Relaxed surfaces of Ni12GeGa7As4 (P-6m2)

Miller indices refer to the conventional cell with roughly a = 9.9 Å, c = 3.9 Å. A slab's termination, or an adsorbate's site, needn't be the most stable one. Unless it was free, the lattice is the bulk crystal's, which may come from another functional.

A (0001) slab (12 As, 21 Ga, 3 Ge and 36 Ni atoms), relaxed in r2SCAN with the first 24 atoms held:
72
Lattice="9.9153 0 0 -4.9577 8.5869 0 0 0 23.8073" pbc="T T F"
Ge 0 0 10.921
Ni 2.465 0.007 10.921
Ga 4.958 0 10.921
Ni 7.45 0.007 10.921
Ni 1.239 2.131 10.921
Ni 3.71 2.142 10.921
Ni 6.206 2.142 10.921
Ni 8.676 2.131 10.921
Ga -2.479 4.293 10.921
Ni 0 4.298 10.921
Ga 2.479 4.293 10.921
Ni 4.958 4.303 10.921
Ni -1.235 6.438 10.921
Ni 1.235 6.438 10.921
Ni 3.732 6.449 10.921
Ni 6.184 6.449 10.921
As 2.504 1.446 12.886
As 7.412 1.446 12.886
Ga 0 2.869 12.886
Ga 4.958 2.862 12.886
As 0 5.725 12.886
As 4.958 5.696 12.886
Ga -2.473 7.153 12.886
Ga 2.473 7.153 12.886
Ge 0 0 6.746
Ga -2.476 4.295 6.779
Ga 2.476 4.295 6.779
Ga 0 8.584 6.779
Ni 2.456 0 7.088
Ni 7.46 0 7.088
Ni -1.228 2.127 7.088
Ni 1.228 2.127 7.088
Ni 3.718 2.146 7.084
Ni 6.198 2.146 7.084
Ni 0 4.289 7.093
Ni 4.958 4.294 7.084
Ni -1.243 6.443 7.093
Ni 1.243 6.443 7.093
Ni -3.729 6.46 7.088
Ni 3.729 6.46 7.088
As 2.498 1.442 8.934
As 7.418 1.442 8.934
As 0 5.725 8.939
As 4.958 5.703 8.934
Ga 0 2.871 8.973
Ga 4.958 2.862 8.971
Ga -2.471 7.152 8.973
Ga 2.471 7.152 8.973
Ge 0 0 14.903
Ni 2.455 0.016 14.864
Ga 4.958 0 14.935
Ni 7.461 0.016 14.864
Ni 1.241 2.118 14.864
Ni 3.698 2.135 14.861
Ni 6.217 2.135 14.861
Ni 8.674 2.118 14.864
Ga -2.479 4.293 14.935
Ni 0 4.305 14.862
Ga 2.479 4.293 14.935
Ni 4.958 4.317 14.861
Ni -1.23 6.434 14.862
Ni 1.23 6.434 14.862
Ni 3.744 6.453 14.864
Ni 6.171 6.453 14.864
Ga 0 2.874 16.822
Ga 4.958 2.862 16.806
Ga -2.469 7.15 16.822
Ga 2.469 7.15 16.822
As 2.502 1.445 16.903
As 7.413 1.445 16.903
As 0 5.725 16.889
As 4.958 5.698 16.903

A (10-10) slab (8 As, 14 Ga, 2 Ge and 24 Ni atoms), relaxed in r2SCAN with the first 24 atoms held:
48
Lattice="3.9309 0 0 0 9.9153 0 0 0 29.7157" pbc="T T F"
Ni 0 0 11.286
Ga 0 2.479 11.291
Ni 0 4.958 11.281
Ga 0 7.436 11.291
Ga 1.965 0 12.716
Ga 1.965 4.958 12.722
Ni 0 3.71 13.442
Ni 0 6.206 13.442
Ni 0 1.239 13.453
Ni 0 8.676 13.453
As 1.965 2.504 14.139
As 1.965 7.412 14.139
Ge 0 0 15.584
Ni 0 2.465 15.577
Ga 0 4.958 15.584
Ni 0 7.45 15.577
Ga 1.965 2.484 17.019
Ga 1.965 7.431 17.019
Ni 0 1.226 17.723
Ni 0 3.722 17.733
Ni 0 6.193 17.733
Ni 0 8.689 17.723
As 1.965 4.958 18.447
As 1.965 0 18.476
Ga 0 0 6.972
Ni 0 2.56 7.008
Ge 0 4.958 7
Ni 0 7.356 7.008
Ga 1.965 2.469 8.248
Ga 1.965 7.447 8.248
Ni 0 1.247 9.151
Ni 0 3.729 9.161
Ni 0 6.186 9.161
Ni 0 8.669 9.151
As 1.965 0 9.792
As 1.965 4.958 9.824
Ni 0 0 19.844
Ni 0 4.958 19.846
Ga 0 2.477 19.868
Ga 0 7.438 19.868
Ga 1.965 0 21.44
Ga 1.965 4.958 21.438
Ni 0 1.29 21.947
Ni 0 3.668 21.944
Ni 0 6.248 21.944
Ni 0 8.625 21.947
As 1.965 2.479 22.699
As 1.965 7.436 22.699

A (22-41) slab (20 As, 35 Ga, 5 Ge and 60 Ni atoms), relaxed in r2SCAN with the first 32 atoms held:
120
Lattice="12.654 0 0 0.9998 12.6144 0 0 0 24.464" pbc="T T F"
Ga 2.942 2.718 11.184
Ga 9.269 2.718 11.184
Ni 6.366 5.871 11.172
Ni 12.686 5.868 11.184
Ga 3.442 9.025 11.184
Ge 9.769 9.025 11.184
Ni 6.862 12.172 11.184
Ni 13.182 12.168 11.195
Ni 3.907 0.693 12.239
Ni 10.241 0.682 12.243
Ga 6.106 1.744 12.232
Ga 12.433 1.748 12.227
Ni 1 3.85 12.228
Ni 7.327 3.853 12.225
As 2.221 5.949 12.232
Ni 4.41 7 12.236
Ni 10.73 7.012 12.232
Ga 12.937 8.047 12.232
Ga 6.601 8.052 12.237
Ni 1.489 10.165 12.232
Ni 7.838 10.152 12.221
As 2.74 12.254 12.211
As 9.028 12.277 12.232
As 8.548 5.929 12.253
Ni 1.971 1.81 13.292
Ni 8.305 1.814 13.28
Ga 5.385 4.974 13.28
Ga 11.711 4.975 13.28
Ni 2.474 8.125 13.28
Ni 8.808 8.128 13.269
Ga 5.884 11.282 13.28
Ge 12.211 11.282 13.28
Ga 11.283 4.516 7.16
Ga 12.025 11.075 7.398
As 10.562 1.214 7.572
Ga 8.139 3.943 7.654
Ge 5.502 5.074 7.678
As 11.017 7.688 7.716
As 4.604 8.129 7.662
Ga 2.07 10.634 7.677
As 4.119 1.543 7.794
Ga 8.645 10.161 7.809
Ni 9.526 5.825 8.006
Ni 12.33 2.647 8.142
Ga 1.964 2.934 8.107
Ni 9.954 12.126 8.088
Ni 6.214 2.658 8.232
Ni 3.423 6.196 8.225
Ni 12.926 8.938 8.168
Ni 3.475 12.526 8.195
Ni 6.75 8.802 8.312
Ni 8.734 1.934 8.733
Ni 2.667 8.617 8.76
Ge 7.273 6.608 8.918
Ga 0.397 0.496 9.04
Ni 4.024 3.697 9.027
Ni 9.138 8.118 8.959
Ga 6.921 0.499 9.134
Ga 1.163 6.833 9.146
Ni 4.541 10.067 9.127
Ni 10.288 3.73 9.199
Ni 10.809 9.976 9.173
Ni 11.113 1.598 10.049
Ni 1.913 4.647 9.969
Ni 5.245 7.836 10.038
Ni 4.88 1.62 10.127
Ni 8.298 4.732 10.123
Ni 11.656 7.91 10.105
Ni 2.492 11.043 10.091
Ni 8.805 11.047 10.137
Ga 4.683 12.187 10.131
As 6.111 3.677 10.242
As 12.413 3.718 10.177
Ga 10.465 5.872 10.158
As 6.573 10.047 10.17
As 12.994 9.99 10.175
Ga 10.965 12.139 10.189
Ga 4.098 5.709 10.321
Ga 2.802 10.314 14.214
As 10.437 1.936 14.328
Ni 6.346 2.992 14.277
Ni 12.7 2.967 14.305
Ga 2.231 3.966 14.337
Ga 8.529 3.966 14.347
Ni 3.382 6.109 14.327
Ni 9.725 6.094 14.324
As 4.639 8.194 14.313
Ni 6.801 9.217 14.327
Ni 10.282 12.347 14.31
As 4.148 1.978 14.411
As 10.943 8.17 14.405
Ni 13.196 9.383 14.372
Ga 8.938 10.281 14.385
Ni 3.984 12.487 14.442
Ge 0.964 0.786 15.28
Ni 10.753 4.052 15.336
Ni 11.101 10.279 15.341
Ga 7.375 1.005 15.44
Ni 4.453 4.155 15.371
Ga 1.468 7.239 15.363
Ga 7.749 7.242 15.45
Ni 4.948 10.469 15.367
Ni 12.873 11.92 15.521
Ni 11.733 1.756 16.188
Ni 5.456 1.985 16.287
Ni 2.104 5.186 16.268
Ni 8.524 5.21 16.274
Ni 12.188 8.087 16.282
Ni 2.551 11.235 16.285
Ni 8.95 11.553 16.319
Ni 5.705 8.268 16.352
Ga 5.65 12.458 16.413
As 6.517 4.044 16.549
Ga 10.995 6.088 16.488
Ga 4.554 6.22 16.494
As 12.793 3.877 16.551
As 7.075 10.19 16.607
Ga 9.995 0.09 16.72
As 13.254 10.041 16.785
Ga 3.821 9.439 17.214

A (21-31) slab (20 As, 35 Ga, 5 Ge and 60 Ni atoms), relaxed in r2SCAN with the first 52 atoms held:
120
Lattice="10.6661 0 0 -1.7113 12.5377 0 0 0 27.7239" pbc="T T F"
Ni 1.737 1.246 11.364
Ga 6.65 4.382 11.358
Ni 0.886 7.516 11.361
Ge 5.795 10.651 11.358
Ga 3.622 2.736 11.775
Ga 2.761 9.004 11.779
Ni 10.106 1.902 11.995
Ni 4.346 5.054 11.977
Ni 9.255 8.179 11.985
Ni 3.503 11.318 11.975
As 5.903 1.107 12.188
As 5.07 7.339 12.213
Ni 7.803 2.568 12.621
Ga 2.042 5.713 12.61
Ni 6.935 8.857 12.607
Ga 1.186 11.982 12.609
Ga 9.679 4.072 13.022
Ga 8.829 10.332 13.028
Ni 0.58 0.119 13.233
Ni 5.506 3.239 13.237
Ni -0.263 6.382 13.232
Ni 4.655 9.515 13.226
As 1.341 2.425 13.427
As 0.462 8.69 13.444
Ge 8.955 0.775 13.861
Ni 3.186 3.909 13.867
Ga 8.099 7.044 13.861
Ni 2.334 10.178 13.864
Ga 5.07 5.399 14.278
Ga 4.21 11.667 14.282
Ni 6.663 1.442 14.478
Ni 0.889 4.565 14.498
Ni 5.795 7.717 14.479
Ni 0.038 10.842 14.487
As 7.352 3.769 14.691
As 6.519 10.002 14.716
Ga 4.346 2.107 15.112
Ni 9.252 5.23 15.124
Ga 3.491 8.376 15.112
Ni 8.383 11.519 15.11
Ga 1.323 0.457 15.53
Ga 0.462 6.734 15.525
Ni 2.029 2.781 15.736
Ni 6.955 5.901 15.739
Ni 1.186 9.045 15.734
Ni 6.104 12.178 15.728
As 2.789 5.087 15.93
As 1.91 11.353 15.946
Ni 5.494 0.303 16.366
Ge -0.263 3.438 16.364
Ni 4.635 6.571 16.369
Ga -1.118 9.707 16.364
Ga 6.217 5.337 7.805
Ga 8.927 6.74 7.827
Ga 5.126 11.784 7.803
As 7.848 9.786 8.111
Ni 3.584 9.999 8.054
As 8.259 3.555 8.315
Ni 6.769 7.661 8.344
Ni 7.322 1.469 8.407
Ni 0.994 10.554 8.471
Ga 5.082 1.724 8.83
Ni -0.586 4.96 8.927
Ge 4.381 8.03 8.949
Ga 2.169 0.29 9.048
Ni -1.236 11.121 8.983
Ni 5.81 9.865 9.089
Ga 1.295 6.346 9.17
Ni 2.944 2.491 9.534
Ni 2.092 8.624 9.476
Ni 7.038 11.928 9.489
As 3.619 4.678 9.639
Ni 7.786 5.564 9.671
As 2.707 11.048 9.771
Ga 0.608 3.065 9.911
Ni 5.447 6.128 10.01
Ga -0.26 9.227 10.021
Ni 4.726 12.446 10.179
Ga 8.287 1.474 10.498
Ga 7.317 7.687 10.586
Ni 8.972 3.728 10.742
Ni 3.185 6.8 10.716
Ni 8.008 9.987 10.686
Ni 4.07 0.595 10.77
As 8.881 12.342 10.844
As 9.712 6.033 10.974
Ga 7.269 1.805 16.771
Ga 6.481 8.035 16.784
Ni 3.2 0.953 16.894
Ni 2.378 7.286 17.017
Ni 7.209 10.361 16.961
Ni 8.174 4.138 17.074
As 8.789 6.477 17.127
As 9.707 0.031 17.203
Ni 0.871 1.701 17.611
Ni 0.098 7.955 17.657
Ga 4.86 11.047 17.701
Ga 5.853 4.817 17.793
Ga 2.849 3.053 17.921
Ni 9.205 2.113 18.009
Ni 8.404 8.531 18.154
Ga 1.893 9.444 18.187
Ni 2.547 11.688 18.185
Ni 3.539 5.482 18.279
As 4.257 7.704 18.505
As 5.024 1.311 18.68
Ni -0.232 4.093 18.682
Ge 1.208 5.969 18.715
Ni 5.974 9.243 18.696
Ni 6.886 2.789 18.86
Ga 0.347 12.332 18.862
Ni 9.635 6.394 19.211
Ni 4.587 3.505 19.295
Ga 8.128 10.573 19.332
Ni 10.453 0.307 19.374
Ga 8.271 4.49 19.631
Ni 2.086 4.122 19.755
As -0.655 8.603 19.834
As 0.616 2.391 19.979
Ga 8.347 1.342 20.065
